Relaxed structures from a DFT study of a free-standing 1.35 nm thick (110) film of Rh (Fm-3m); 10 atomic layers

They can include metastable forms, forms that only their symmetry keeps from distorting, and reference structures, such as a clean host or a free molecule. Many lattices were held, and may come from another functional.

A film (10 Rh atoms), relaxed in PBEsol:
10
Lattice="2.6902 0 0 0 3.8045 0 0 0 27.1" pbc="T T F"
Rh 1.345 1.902 7.675
Rh 0 0 8.854
Rh 1.345 1.902 10.235
Rh 0 0 11.565
Rh 1.345 1.902 12.872
Rh 0 0 14.228
Rh 1.345 1.902 15.535
Rh 0 0 16.865
Rh 1.345 1.902 18.246
Rh 0 0 19.425

A film (10 Rh atoms), relaxed in r2SCAN:
10
Lattice="2.6902 0 0 0 3.8045 0 0 0 27.1" pbc="T T F"
Rh 1.345 1.902 7.6
Rh 0 0 8.793
Rh 1.345 1.902 10.206
Rh 0 0 11.544
Rh 1.345 1.902 12.862
Rh 0 0 14.238
Rh 1.345 1.902 15.556
Rh 0 0 16.894
Rh 1.345 1.902 18.307
Rh 0 0 19.5
